Relaxed structures from a DFT study of Si on Hf's site near the interface of HfO2 on Si(001)

They can include metastable forms and reference structures, such as a clean host or a free molecule. Learned potentials proposed many of the starting structures, and made any amorphous part.

A periodic cell (H4Hf38O90Si105, charge -1, net moment 1 μB), relaxed in r2SCAN:
237
Lattice="10.8885 0 0 0 10.8885 0 -0.3885 -0.5417 31.6355" pbc="T T T"
O 1.478 9.309 0.131
O 1.202 4.107 0.204
Si 2.389 2.983 0.428
Si 7.802 8.343 0.387
Si 0.241 10.369 0.401
Si 5.607 10.725 0.545
Si 7.556 3.2 0.735
Si 5.908 5.012 0.741
Si 0.094 5.193 0.735
Si 2.543 8.19 0.705
Si 1.282 1.259 1.66
Si 4.037 4.017 1.81
Si 9.456 9.404 1.757
Si 6.737 1.349 1.936
Si 6.83 6.778 1.937
Si 4.079 9.489 1.885
Si 9.397 4.017 1.969
Si 1.299 6.724 2.021
Si 8.169 -0.05 3.174
Si 2.646 -0.016 3.161
Si 10.81 2.562 3.161
Si 5.3 2.645 3.267
Si 2.726 5.363 3.26
Si 8.156 5.453 3.347
Si 5.399 8.103 3.254
Si 10.756 8.097 3.257
Si 1.291 3.98 4.535
Si 1.268 9.501 4.545
Si 3.958 1.299 4.621
Si 9.477 1.275 4.6
Si 6.7 4.046 4.59
Si 4.027 6.753 4.626
Si 6.77 9.498 4.559
Si 9.484 6.776 4.706
Si 5.371 -0.06 5.926
Si 8.079 2.66 5.92
Si 2.62 8.121 5.923
Si 10.812 -0.067 5.968
Si 2.613 2.666 5.968
Si -0.032 5.358 5.951
Si 5.364 5.392 5.989
Si 8.08 8.148 5.98
Si 1.255 1.312 7.325
Si 6.711 1.309 7.307
Si 3.978 4.033 7.335
Si 9.444 4.024 7.283
Si 1.289 6.747 7.324
Si 6.719 6.779 7.323
Si 3.993 9.472 7.282
Si 9.436 9.487 7.348
Si 2.63 -0.056 8.637
Si 8.094 5.404 8.632
Si 8.056 -0.045 8.693
Si 5.345 2.663 8.676
Si 10.779 2.677 8.667
Si 2.629 5.396 8.707
Si -0.101 8.1 8.679
Si 5.327 8.117 8.664
Si 3.95 1.299 10.024
Si 9.417 1.337 10.034
Si 6.721 4.069 9.988
Si 9.421 6.737 10.044
Si 1.274 9.482 10.005
Si 6.66 9.479 10.043
Si 1.236 4.031 10.054
Si 3.994 6.764 10.057
Si -0.082 -0.028 11.34
Si 5.277 -0.052 11.395
Si 2.595 2.653 11.397
Si 8.065 2.735 11.356
Si -0.11 5.395 11.422
Si 5.361 5.38 11.381
Si 2.612 8.13 11.379
Si 8.001 8.071 11.365
Si 6.616 1.423 12.637
Si 9.395 9.486 12.591
Si 3.987 4.014 12.723
Si 1.291 6.755 12.747
Si 1.236 1.306 12.795
Si 9.407 4.048 12.802
Si 6.668 6.718 12.81
Si 3.92 9.474 12.802
Si 8.017 0.032 13.788
Si -0.165 8.141 13.94
Si 5.3 2.683 14.13
Si 2.694 5.39 14.077
Si 5.254 8.067 14.136
Si 2.57 -0.043 14.194
Si -0.09 2.706 14.158
Si 8.027 5.358 14.198
Si 6.691 9.605 15.14
Si 9.256 1.312 15.282
Si 9.485 6.776 15.385
Si 1.132 9.416 15.426
Si 1.339 4.09 15.496
Si 3.978 1.304 15.567
Si 6.614 4.016 15.601
Si 3.946 6.705 15.627
Si 8.117 8.343 16.399
Si 10.327 10.592 16.531
Si 1.998 7.603 16.624
Si 5.565 -0.006 16.738
Si 0.351 5.87 16.657
Si 7.702 2.286 16.76
Si 2.917 2.967 16.877
Si 5.155 5.196 17.084
O 9.175 9.485 17.189
O 6.656 1.107 17.33
O 6.985 7.649 17.308
O 4.045 4.007 17.61
H 8.409 2.83 17.948
O 10.564 0.434 18.004
H 2.171 8.023 18.033
O 4.998 9.917 17.973
O -0.04 5.412 18.165
O 2.345 2.353 18.299
O 5.738 5.772 18.514
Hf 5.95 8.027 18.977
Hf 9.17 10.26 19.268
Hf 0.951 1.398 19.424
O 7.666 9.013 19.374
O 3.878 7.945 19.539
O 1.638 10.308 19.537
Hf 3.644 10.036 19.701
O 10.525 2.842 19.753
O 8.546 6.184 19.809
O 8.033 0.929 19.876
O 4.259 1.108 19.927
Hf 10.067 4.866 19.88
O 5.903 3.052 20.034
Hf 3.853 3.221 20.065
O 10.079 8.776 20.237
O 2.4 4.595 20.394
Hf 6.782 5.009 20.398
O 8.445 3.804 20.594
O 5.433 9.789 20.639
O 6.484 7.178 20.723
O 10.437 0.392 20.787
Hf 6.189 0.991 20.763
O 2.004 1.981 21.047
O 4.737 5.131 20.957
Hf 3.253 6.667 21.058
Hf 8.368 7.866 21.137
Hf 9.163 2.053 21.339
O 0.276 5.284 21.468
O 1.433 7.679 21.517
Hf 0.778 9.606 21.473
O 2.841 10.154 21.666
O 7.623 9.879 21.833
O 3.888 3 22.147
O 7.293 1.985 22.173
Hf 1.621 3.819 22.216
O 4.361 7.703 22.27
O 6.811 4.994 22.449
O 9.061 6.327 22.402
O -0.258 2.804 22.542
O 5.204 0.554 22.61
Hf 3.208 0.963 22.701
O 10.073 8.684 22.737
Hf 5.671 9.123 22.701
O 2.913 5.55 22.822
Hf 0.081 6.75 22.924
Hf 4.893 4.637 23.087
O 7.362 7.981 23.261
O 0.866 -0.37 23.436
O 9.12 0.832 23.453
Hf 8.589 9.782 23.64
O 1.965 2.268 23.689
O 0.801 5.012 23.946
Hf 7.732 6.014 24.014
Hf 0.141 1.512 24.122
Hf 6.903 1.538 24.148
O 5.751 3.174 24.189
O 1.559 7.756 24.291
O 6.675 10.41 24.324
O 3.273 -0.131 24.486
O 5.664 5.994 24.521
O 4.936 8.614 24.718
O 3.584 4.339 24.831
O 9.826 6.639 24.829
Hf 2.488 6.016 24.901
O 8.357 4.38 25.151
Hf 1.628 9.594 25.208
O -0.295 2.763 25.497
Hf 10.397 4.652 25.564
O 8.802 9.65 25.648
O 5.378 1.295 25.696
O 7.998 1.622 25.885
O 7.568 6.985 25.933
Hf 4.783 10.305 25.852
O 0.869 0.532 26.009
Hf 4.551 3.1 26.007
Hf 5.56 7.263 26.126
O 1.161 5.638 26.418
Hf 9.317 7.882 26.438
O 3.52 6.715 26.509
O 0.28 8.818 26.599
O 3.089 9.394 26.7
O 5.955 4.134 26.96
O 6.15 9.215 27.014
Hf 7.856 3.405 27.058
O 3.062 2.77 27.185
Hf 7.972 -0.032 27.36
O 9.679 4.286 27.429
Si 0.508 0.915 27.578
O 9.901 0.27 27.873
O 4.413 0.3 28.018
Hf 2.038 6.367 28.095
O 5.937 6.766 28.138
O 8.64 8.949 28.114
O 7.267 1.807 28.22
O 0.701 2.34 28.229
O 10.153 7.052 28.288
O 1.318 -0.18 28.544
O 3.475 5.163 28.743
Hf 3.152 9.72 28.666
Hf -0.196 9.198 28.753
Hf 2.35 3.325 28.915
O 7.703 4.59 28.9
O 1.689 8.184 28.937
Hf 5.61 4.902 29.003
O 0.933 4.945 29.058
Hf 9.672 5.342 29.149
O 6.946 -0.414 29.155
Hf 6.499 8.486 29.166
Hf 5.601 1.162 29.346
O 4.882 2.994 29.268
O 4.54 8.624 29.457
O 7.697 7.374 30.467
O 10.176 9.953 30.516
O 2.513 2.169 30.551
O 4.715 0.167 30.896
H 7.467 2.265 30.938
O 5.387 5.178 30.919
O 9.853 5.315 31.098
H 2.77 6.932 31.188
O 6.297 9.019 31.624

A periodic cell (H4Hf38O90Si105), relaxed in r2SCAN:
237
Lattice="10.8885 0 0 0 10.8885 0 -0.3885 -0.5417 31.6355" pbc="T T T"
O 1.476 9.301 0.127
O 1.202 4.098 0.2
Si 2.389 2.975 0.421
Si 7.806 8.333 0.379
Si 0.242 10.364 0.397
Si 5.604 10.711 0.53
Si 7.556 3.193 0.72
Si 5.908 5.006 0.732
Si 0.095 5.185 0.731
Si 2.541 8.18 0.692
Si 1.284 1.252 1.652
Si 9.456 9.396 1.748
Si 4.038 4.01 1.799
Si 6.735 1.34 1.917
Si 6.833 6.769 1.928
Si 4.079 9.478 1.871
Si 9.396 4.005 1.957
Si 1.301 6.716 2.012
Si 2.649 -0.026 3.146
Si 10.81 2.554 3.147
Si 5.302 2.636 3.25
Si 2.728 5.355 3.248
Si 5.399 8.094 3.24
Si 10.757 8.089 3.243
Si 8.167 10.831 3.158
Si 8.158 5.443 3.334
Si 1.29 3.973 4.518
Si 1.269 9.493 4.528
Si 6.77 9.491 4.541
Si 3.961 1.291 4.603
Si 9.475 1.267 4.583
Si 6.7 4.037 4.572
Si 4.028 6.745 4.61
Si 9.486 6.767 4.689
Si 5.372 -0.067 5.909
Si 10.813 -0.075 5.949
Si 2.614 2.658 5.949
Si 8.079 2.652 5.903
Si -0.031 5.35 5.935
Si 2.62 8.114 5.906
Si 5.364 5.383 5.97
Si 8.08 8.14 5.961
Si 1.256 1.306 7.303
Si 6.711 1.303 7.289
Si 3.978 4.025 7.315
Si 9.443 4.017 7.264
Si 1.288 6.74 7.305
Si 6.718 6.771 7.302
Si 3.992 9.467 7.262
Si 9.436 9.479 7.327
Si 2.631 -0.061 8.62
Si 10.78 2.671 8.648
Si 8.091 5.396 8.615
Si 5.327 8.11 8.645
Si 8.057 -0.053 8.677
Si 5.345 2.656 8.66
Si 2.629 5.388 8.69
Si -0.102 8.094 8.663
Si 3.95 1.294 10.009
Si 9.42 1.331 10.015
Si 1.236 4.023 10.036
Si 6.72 4.061 9.973
Si 9.418 6.731 10.025
Si 3.994 6.757 10.038
Si 1.274 9.477 9.986
Si 6.66 9.47 10.023
Si -0.079 -0.033 11.332
Si 8.067 2.727 11.346
Si 5.279 -0.061 11.386
Si 2.594 2.648 11.39
Si -0.116 5.385 11.409
Si 5.359 5.376 11.373
Si 2.613 8.128 11.367
Si 7.998 8.063 11.358
Si 6.621 1.413 12.628
Si 9.394 9.481 12.581
Si 3.98 4.016 12.716
Si 1.28 6.757 12.727
Si 1.236 1.302 12.789
Si 9.404 4.041 12.795
Si 6.663 6.712 12.804
Si 3.921 9.467 12.793
Si 8.018 0.025 13.806
Si -0.168 8.139 13.955
Si 5.301 2.681 14.133
Si 2.682 5.394 14.085
Si 5.252 8.064 14.141
Si 2.572 -0.049 14.197
Si -0.093 2.7 14.161
Si 8.024 5.351 14.202
Si 6.694 9.59 15.153
Si 9.264 1.305 15.296
Si 9.478 6.766 15.397
Si 1.139 9.411 15.439
Si 1.332 4.081 15.499
Si 3.978 1.302 15.567
Si 6.615 4.012 15.61
Si 3.94 6.709 15.634
Si 8.114 8.332 16.431
Si 10.329 10.584 16.561
Si 0.345 5.857 16.681
Si 1.995 7.599 16.652
Si 5.561 -0.013 16.753
Si 7.706 2.282 16.781
Si 2.912 2.958 16.89
Si 5.15 5.195 17.099
O 9.177 9.474 17.199
O 6.658 1.099 17.328
O 6.965 7.643 17.315
O 4.038 4.004 17.595
O 10.555 0.43 18.022
H 8.409 2.824 17.971
O 4.989 9.913 17.972
H 2.155 8.009 18.063
O -0.035 5.403 18.184
O 2.335 2.34 18.297
O 5.727 5.767 18.524
Hf 5.945 8.024 19.008
Hf 9.17 10.255 19.299
O 7.673 9.001 19.373
Hf 0.954 1.396 19.45
O 3.875 7.939 19.543
O 1.636 10.302 19.542
Hf 3.641 10.033 19.72
O 10.523 2.836 19.761
O 8.545 6.171 19.812
O 8.036 0.929 19.882
O 4.268 1.101 19.922
Hf 10.067 4.858 19.909
O 5.913 3.045 20.04
Hf 3.863 3.213 20.105
O 10.083 8.765 20.253
O 2.407 4.586 20.405
Hf 6.789 4.996 20.42
O 8.452 3.797 20.624
O 5.445 9.772 20.632
O 6.487 7.166 20.735
O 10.44 0.385 20.802
Hf 6.192 0.979 20.774
O 4.744 5.12 20.974
O 2.012 1.974 21.06
Hf 3.256 6.66 21.074
Hf 8.372 7.858 21.153
Hf 9.165 2.042 21.365
O 0.285 5.281 21.483
O 1.441 7.673 21.528
Hf 0.784 9.598 21.49
O 2.848 10.145 21.672
O 7.639 9.873 21.828
O 7.291 1.971 22.186
O 3.899 2.985 22.166
Hf 1.625 3.817 22.236
O 4.366 7.702 22.277
O 9.069 6.324 22.406
O 6.819 4.985 22.463
O 5.198 0.527 22.607
O -0.25 2.802 22.552
Hf 3.206 0.948 22.727
Hf 5.675 9.121 22.714
O 2.921 5.544 22.835
O 10.088 8.685 22.755
Hf 0.088 6.748 22.94
Hf 4.901 4.633 23.108
O 7.371 7.98 23.264
O 0.891 -0.364 23.439
O 9.133 0.831 23.454
Hf 8.595 9.782 23.648
O 1.971 2.272 23.705
O 0.808 5.01 23.958
Hf 7.741 6.011 24.027
Hf 0.15 1.511 24.138
Hf 6.917 1.538 24.17
O 5.754 3.165 24.201
O 1.566 7.754 24.3
O 6.688 10.412 24.323
O 3.281 -0.126 24.507
O 5.673 5.995 24.527
O 4.944 8.619 24.724
O 3.594 4.339 24.848
O 9.832 6.636 24.835
Hf 2.496 6.015 24.916
O 8.363 4.377 25.159
Hf 1.636 9.589 25.225
O -0.286 2.764 25.508
Hf 10.403 4.652 25.576
O 5.399 1.29 25.713
O 8.812 9.651 25.653
O 8.019 1.621 25.894
O 7.575 6.986 25.937
Hf 4.788 10.305 25.872
O 0.872 0.53 26.016
Hf 4.555 3.092 26.021
Hf 5.565 7.263 26.133
O 1.168 5.638 26.429
Hf 9.323 7.882 26.445
O 3.527 6.72 26.518
O 0.287 8.817 26.607
O 3.093 9.394 26.715
O 5.959 4.129 26.966
O 6.16 9.211 27.019
Hf 7.862 3.405 27.07
O 3.064 2.756 27.194
Hf 7.981 -0.034 27.369
O 9.683 4.288 27.438
Si 0.512 0.915 27.586
O 9.908 0.266 27.881
O 4.424 0.294 28.019
Hf 2.043 6.369 28.107
O 5.945 6.762 28.137
O 8.646 8.947 28.119
O 7.272 1.803 28.225
O 0.697 2.343 28.233
O 10.161 7.054 28.292
O 1.325 -0.178 28.551
O 3.478 5.157 28.742
Hf 3.16 9.722 28.684
Hf -0.188 9.198 28.758
Hf 2.345 3.324 28.916
O 7.706 4.588 28.908
O 1.695 8.188 28.948
Hf 5.612 4.901 29.004
O 0.935 4.949 29.069
O 6.953 -0.418 29.163
Hf 9.673 5.347 29.155
Hf 6.507 8.482 29.163
Hf 5.608 1.159 29.347
O 4.894 2.991 29.277
O 4.547 8.611 29.456
O 2.516 2.161 30.547
O 7.707 7.364 30.462
O 10.173 9.958 30.518
O 4.7 0.147 30.884
H 7.47 2.257 30.926
O 5.382 5.186 30.92
O 9.849 5.317 31.105
H 2.769 6.923 31.177
O 6.3 9.007 31.619

A periodic cell (H4Hf38O90Si105), relaxed in r2SCAN:
237
Lattice="10.8885 0 0 0 10.8885 0 -0.3885 -0.5417 31.6355" pbc="T T T"
O 1.385 9.315 0.094
O 6.726 9.648 0.058
O 1.188 4.103 0.224
Si 7.774 8.379 0.422
Si 0.19 10.409 0.413
Si 2.412 3.039 0.499
Si 5.613 10.787 0.547
Si 5.911 4.914 0.732
Si 0.071 5.22 0.674
Si 2.482 8.232 0.668
Si 7.564 3.155 0.778
Si 1.277 1.278 1.656
Si 9.438 9.417 1.785
Si 4.042 9.527 1.834
Si 4.033 4.043 1.888
Si 9.392 4.048 1.947
Si 6.76 6.773 1.876
Si 6.715 1.355 1.996
Si 1.268 6.744 1.989
Si 10.8 2.59 3.145
Si 8.148 -0.053 3.201
Si 2.628 -0.001 3.152
Si 5.348 8.115 3.208
Si 5.284 2.652 3.317
Si 2.688 5.403 3.269
Si 8.11 5.47 3.307
Si 10.738 8.103 3.256
Si 1.265 3.997 4.531
Si 1.25 9.513 4.535
Si 6.73 9.488 4.544
Si 3.93 1.296 4.633
Si 9.462 1.299 4.588
Si 6.688 4.067 4.595
Si 3.996 6.788 4.62
Si 9.445 6.779 4.682
Si 5.345 -0.065 5.924
Si 8.063 2.674 5.917
Si -0.07 5.367 5.938
Si 2.593 8.143 5.925
Si 10.793 -0.051 5.954
Si 2.586 2.677 5.963
Si 5.337 5.414 5.976
Si 8.048 8.149 5.966
Si 1.231 1.322 7.318
Si 6.689 1.315 7.292
Si 3.955 4.045 7.32
Si 9.421 4.033 7.282
Si 1.256 6.757 7.308
Si 6.692 6.787 7.317
Si 3.967 9.481 7.286
Si 9.41 9.496 7.325
Si 2.605 -0.044 8.636
Si 8.064 5.409 8.629
Si 8.034 -0.04 8.682
Si 5.321 2.67 8.664
Si 10.756 2.683 8.664
Si 2.6 5.404 8.694
Si 5.303 8.122 8.662
Si 10.757 8.111 8.666
Si 3.928 1.31 10.018
Si 9.396 1.34 10.025
Si 1.215 4.036 10.046
Si 6.696 4.069 9.983
Si 9.393 6.745 10.033
Si 3.969 6.766 10.047
Si 1.248 9.488 9.995
Si 6.639 9.483 10.034
Si -0.104 -0.024 11.343
Si 5.256 -0.048 11.393
Si 2.572 2.661 11.4
Si 8.043 2.735 11.356
Si -0.139 5.397 11.417
Si 5.333 5.382 11.382
Si 2.588 8.137 11.375
Si 7.974 8.074 11.368
Si 6.599 1.421 12.638
Si 9.372 9.487 12.592
Si 3.958 4.023 12.73
Si 1.259 6.764 12.736
Si 1.213 1.312 12.797
Si 9.382 4.05 12.801
Si 6.641 6.718 12.812
Si 3.899 9.476 12.798
Si 7.995 0.03 13.815
Si 10.699 8.143 13.965
Si 5.28 2.686 14.143
Si 2.658 5.4 14.097
Si 5.228 8.069 14.147
Si 2.551 -0.043 14.201
Si -0.116 2.709 14.17
Si 8.003 5.356 14.211
Si 6.674 9.591 15.16
Si 9.241 1.312 15.303
Si 9.461 6.765 15.409
Si 1.12 9.417 15.443
Si 1.311 4.084 15.513
Si 3.959 1.302 15.574
Si 6.596 4.014 15.618
Si 3.92 6.714 15.643
Si 8.096 8.333 16.436
Si 10.311 10.591 16.562
Si 0.329 5.861 16.7
Si 1.975 7.607 16.659
Si 5.539 -0.016 16.759
Si 7.681 2.281 16.791
Si 2.896 2.957 16.896
Si 5.129 5.194 17.104
O 9.16 9.478 17.204
O 6.636 1.095 17.339
O 6.952 7.64 17.323
O 4.018 4.007 17.597
O 10.54 0.434 18.026
H 8.385 2.821 17.981
O 4.968 9.903 17.979
H 2.133 8.025 18.069
O -0.04 5.407 18.208
O 2.325 2.334 18.305
O 5.707 5.761 18.532
Hf 5.928 8.009 19.013
Hf 9.161 10.248 19.298
O 7.657 8.996 19.382
Hf 0.943 1.395 19.454
O 1.617 10.296 19.543
O 3.857 7.91 19.551
Hf 3.619 10.009 19.716
O 10.521 2.838 19.787
O 8.532 6.164 19.817
O 8.025 0.924 19.88
O 4.252 1.074 19.939
Hf 10.061 4.861 19.93
O 5.899 3.024 20.027
Hf 3.858 3.189 20.136
O 10.073 8.758 20.256
O 2.412 4.58 20.433
Hf 6.773 4.974 20.42
O 8.441 3.785 20.608
O 5.419 9.742 20.636
O 6.472 7.146 20.738
O 10.427 0.386 20.799
Hf 6.179 0.935 20.771
O 4.749 5.09 21.007
O 2.007 1.987 21.059
Hf 3.253 6.632 21.082
Hf 8.354 7.847 21.144
Hf 9.136 2.031 21.353
O 0.286 5.265 21.511
O 1.444 7.66 21.545
Hf 0.768 9.587 21.487
O 2.83 10.122 21.67
O 7.608 9.892 21.831
O 7.253 1.976 22.175
O 3.929 2.94 22.196
Hf 1.612 3.818 22.26
O 4.344 7.675 22.288
O 9.081 6.326 22.395
O 6.847 4.928 22.47
O 5.198 0.506 22.619
O 10.586 2.824 22.591
Hf 3.188 0.918 22.731
Hf 5.656 9.093 22.725
O 10.101 8.697 22.771
O 2.937 5.484 22.861
Hf 0.097 6.744 22.969
Hf 4.935 4.583 23.142
O 7.379 7.964 23.219
O 0.863 -0.285 23.406
O 9.111 0.808 23.402
O 1.937 2.248 23.664
Hf 8.578 9.748 23.653
O 0.792 5.039 24.029
Hf 7.776 6.008 24.012
Hf 0.098 1.507 24.09
Hf 6.867 1.472 24.126
O 5.79 3.154 24.316
O 1.583 7.762 24.331
O 6.656 10.352 24.334
O 3.279 -0.155 24.487
O 5.707 5.991 24.476
O 4.929 8.562 24.715
O 9.88 6.693 24.825
O 3.666 4.318 24.927
Hf 2.576 6.022 24.895
O 8.502 4.404 25.18
Hf 1.61 9.594 25.254
O 0.263 2.903 25.629
O 8.815 9.738 25.646
O 5.386 1.248 25.723
O 8.089 1.615 25.774
Hf 10.428 4.885 25.789
O 7.606 7.043 25.85
O 0.97 0.624 25.931
Hf 4.769 10.242 25.882
Hf 4.605 3.047 26.12
Hf 5.614 7.229 26.125
O 1.36 5.557 26.436
O 3.6 6.715 26.527
Hf 9.339 7.944 26.507
Si 1.158 2.037 26.731
O 0.265 8.931 26.677
O 3.032 9.364 26.666
O 2.72 2.584 26.8
O 6.039 4.243 26.841
Hf 7.879 3.31 26.954
O 6.096 9.099 27.022
Hf 8.058 -0.035 27.353
O 9.765 3.743 27.45
O 9.974 6.303 27.568
O 4.4 0.158 27.954
O 9.8 0.377 27.965
O 7.157 1.785 28.095
Hf 2.164 6.316 28.101
O 5.992 6.705 28.163
O 8.683 8.833 28.176
O 0.873 2.263 28.281
O 4.663 2.859 28.568
O 3.589 5.094 28.706
Hf 3.129 9.562 28.698
O 7.76 4.462 28.831
O 1.667 8.082 28.827
Hf -0.06 9.809 28.778
Hf 2.491 3.267 28.942
Hf 5.696 4.849 28.864
O 1.056 4.849 29.034
Hf 9.75 4.995 29.023
O 6.918 -0.426 29.101
O 1.622 -0.194 29.179
Hf 5.56 1.086 29.215
Hf 6.527 8.461 29.169
O 4.594 8.584 29.577
O 7.617 7.357 30.521
O 10.047 10.096 30.587
O 2.697 2.36 30.658
O 5.403 4.745 30.792
O 4.796 0.267 30.897
H 7.405 2.239 30.961
O 9.88 5.282 30.981
H 2.716 6.965 31.158

A periodic cell (H4Hf38O90Si105, charge -1, net moment 1 μB), relaxed in r2SCAN:
237
Lattice="10.8885 0 0 0 10.8885 0 -0.3885 -0.5417 31.6355" pbc="T T T"
O 1.32 9.342 0.135
O 1.102 4.076 0.184
Si 7.633 8.393 0.382
Si 0.176 10.5 0.367
Si 5.355 10.721 0.428
Si 2.365 3.069 0.497
Si 10.828 5.166 0.598
Si 7.417 3.179 0.733
Si 5.8 4.979 0.716
Si 2.381 8.214 0.669
Si 1.233 1.312 1.68
Si 9.327 9.496 1.668
Si 6.519 1.339 1.853
Si 9.28 4.028 1.916
Si 3.938 4.101 1.897
Si 1.118 6.724 1.926
Si 6.681 6.798 1.887
Si 3.916 9.498 1.867
Si 8.008 -0.018 3.108
Si 10.711 2.606 3.139
Si 2.543 0.009 3.177
Si 5.269 8.125 3.225
Si 10.618 8.145 3.173
Si 5.184 2.66 3.275
Si 2.561 5.437 3.256
Si 8.031 5.472 3.293
Si 9.344 1.304 4.544
Si 1.174 4.015 4.533
Si 1.142 9.513 4.515
Si 6.656 9.515 4.528
Si 3.859 1.314 4.636
Si 6.603 4.063 4.572
Si 3.893 6.8 4.616
Si 9.37 6.809 4.647
Si 5.281 -0.042 5.924
Si 10.686 -0.042 5.925
Si 7.987 2.688 5.906
Si 10.742 5.403 5.93
Si 2.505 8.164 5.922
Si 7.976 8.168 5.948
Si 2.508 2.693 5.961
Si 5.25 5.417 5.956
Si 1.147 1.326 7.301
Si 6.629 1.329 7.299
Si 3.886 4.054 7.324
Si 9.352 4.052 7.273
Si 1.19 6.772 7.316
Si 6.619 6.795 7.298
Si 3.898 9.498 7.281
Si 9.338 9.504 7.326
Si 2.538 -0.027 8.628
Si 8.001 5.429 8.621
Si 7.976 -0.024 8.685
Si 5.263 2.686 8.666
Si 10.693 2.7 8.655
Si 2.543 5.42 8.697
Si 5.242 8.135 8.653
Si 10.699 8.128 8.671
Si 3.873 1.32 10.019
Si 9.346 1.352 10.032
Si 1.163 4.045 10.047
Si 6.646 4.085 9.987
Si 9.342 6.756 10.037
Si 1.199 9.5 10.004
Si 6.587 9.493 10.035
Si 3.921 6.778 10.054
Si 10.742 -0.009 11.347
Si 5.212 -0.032 11.389
Si 2.529 2.675 11.4
Si 8.001 2.753 11.357
Si 5.294 5.398 11.387
Si 10.712 5.414 11.416
Si 2.548 8.149 11.38
Si 7.934 8.091 11.367
Si 6.564 1.432 12.641
Si 9.341 9.494 12.604
Si 3.928 4.027 12.735
Si 1.236 6.764 12.75
Si 1.18 1.322 12.805
Si 9.355 4.063 12.807
Si 6.614 6.73 12.818
Si 3.869 9.488 12.804
Si 7.973 0.049 13.807
Si 10.676 8.146 13.959
Si 5.254 2.693 14.14
Si 2.644 5.406 14.099
Si 5.209 8.084 14.149
Si 2.527 -0.029 14.202
Si -0.135 2.727 14.176
Si 7.986 5.375 14.213
Si 6.665 9.607 15.161
Si 9.223 1.323 15.307
Si 9.459 6.773 15.423
Si 1.099 9.421 15.437
Si 1.307 4.095 15.53
Si 3.948 1.306 15.584
Si 6.58 4.023 15.612
Si 3.914 6.716 15.649
Si 8.105 8.358 16.429
Si 10.316 -0.276 16.561
Si 0.328 5.867 16.72
Si 1.971 7.617 16.655
Si 5.541 -0.008 16.763
Si 7.667 2.294 16.787
Si 2.906 2.97 16.91
Si 5.141 5.204 17.114
O 9.165 9.503 17.217
O 6.978 7.665 17.344
O 6.623 1.113 17.358
O 4.033 4.016 17.619
O 10.586 0.437 18.036
H 8.37 2.845 17.976
O 4.992 9.907 17.997
H 2.166 8.056 18.056
O -0.025 5.397 18.234
O 2.359 2.341 18.332
O 5.742 5.761 18.545
Hf 5.974 8.008 19.037
Hf 9.217 10.243 19.312
O 7.711 8.992 19.421
Hf 0.994 1.385 19.476
O 3.902 7.903 19.59
O 1.667 10.296 19.567
Hf 3.668 10.002 19.73
O 8.099 0.92 19.91
O 10.588 2.836 19.857
O 8.583 6.154 19.857
O 4.305 1.072 19.972
O 5.957 3.018 20.047
Hf 10.119 4.857 19.979
Hf 3.913 3.185 20.166
O 10.123 8.759 20.295
Hf 6.83 4.966 20.441
O 2.469 4.571 20.488
O 8.505 3.778 20.667
O 5.475 9.744 20.655
O 10.488 0.378 20.827
Hf 6.248 0.934 20.772
O 6.524 7.139 20.76
O 4.807 5.08 21.044
O 2.068 1.975 21.097
Hf 3.317 6.63 21.132
Hf 8.403 7.851 21.176
Hf 9.231 2.021 21.429
Hf 0.821 9.585 21.527
O 0.351 5.254 21.571
O 1.501 7.652 21.584
O 2.884 10.111 21.684
O 7.654 9.895 21.879
O 7.317 1.967 22.191
O 4.005 2.924 22.236
Hf 1.676 3.799 22.306
O 4.409 7.683 22.325
O 9.147 6.327 22.421
O 6.893 4.927 22.494
O 5.263 0.51 22.638
Hf 3.24 0.901 22.746
O -0.219 2.825 22.67
Hf 5.726 9.099 22.75
O 10.165 8.692 22.821
O 3.018 5.469 22.927
Hf 0.163 6.736 23.019
Hf 4.997 4.565 23.194
O 7.436 7.959 23.245
O 0.946 -0.285 23.444
O 9.223 0.8 23.442
O 2.035 2.234 23.723
Hf 8.649 9.768 23.702
Hf 7.849 5.995 24.014
Hf 6.822 1.478 24.098
O 0.878 4.995 24.095
Hf 0.216 1.526 24.229
O 1.655 7.734 24.347
O 5.89 3.216 24.42
O 6.701 10.347 24.389
O 3.352 -0.259 24.46
O 5.745 5.982 24.508
O 5.011 8.551 24.754
O 9.967 6.648 24.864
O 3.652 4.263 25.034
Hf 2.619 6.01 24.964
O 8.583 4.378 25.111
Hf 1.69 9.59 25.255
O 5.241 1.267 25.601
O 8.031 1.547 25.742
O 8.859 9.619 25.685
O 0.421 2.787 25.846
Hf 10.52 4.773 25.812
O 7.681 6.996 25.869
Hf 4.825 10.23 25.89
O 1.001 0.544 25.963
Hf 5.7 7.219 26.126
Hf 4.521 3.007 26.241
O 3.659 6.828 26.519
O 1.418 5.662 26.566
Hf 9.431 7.8 26.573
O 0.344 8.805 26.659
Hf 7.792 3.309 26.84
O 3.097 9.464 26.76
O 5.955 4.266 26.863
O 6.236 9.139 27.05
Si 1.12 1.754 27.186
O 2.7 2.447 27.155
Hf 8.068 -0.076 27.297
O 9.649 3.605 27.296
O 9.98 6.081 27.592
O 9.821 0.523 27.802
O 4.556 0.261 27.934
O 7.096 1.724 27.99
Hf 2.324 6.621 28.143
O 6.119 6.728 28.144
O 8.949 8.925 28.212
O 1.522 0.359 28.368
O 0.708 2.8 28.496
O 3.678 5.233 28.619
Hf -0.08 9.873 28.605
O 4.737 2.927 28.721
O 7.777 4.301 28.79
Hf 3.136 9.917 28.769
Hf 5.861 4.88 28.893
O 1.646 8.492 28.928
Hf 2.596 3.503 29.021
Hf 10.14 4.605 28.955
O 6.977 -0.434 29.177
O 1.248 5.204 29.205
Hf 6.378 8.492 29.176
Hf 5.664 1.145 29.26
O 4.395 8.461 29.261
O 7.494 7.372 30.491
O 10.305 10.336 30.479
O 4.441 -0.002 30.651
O 2.705 2.424 30.675
O 5.301 4.867 30.795
H 7.237 2.289 30.889
O 9.745 5.078 30.851
H 2.645 7.005 31.137
O 6.088 9.034 31.576
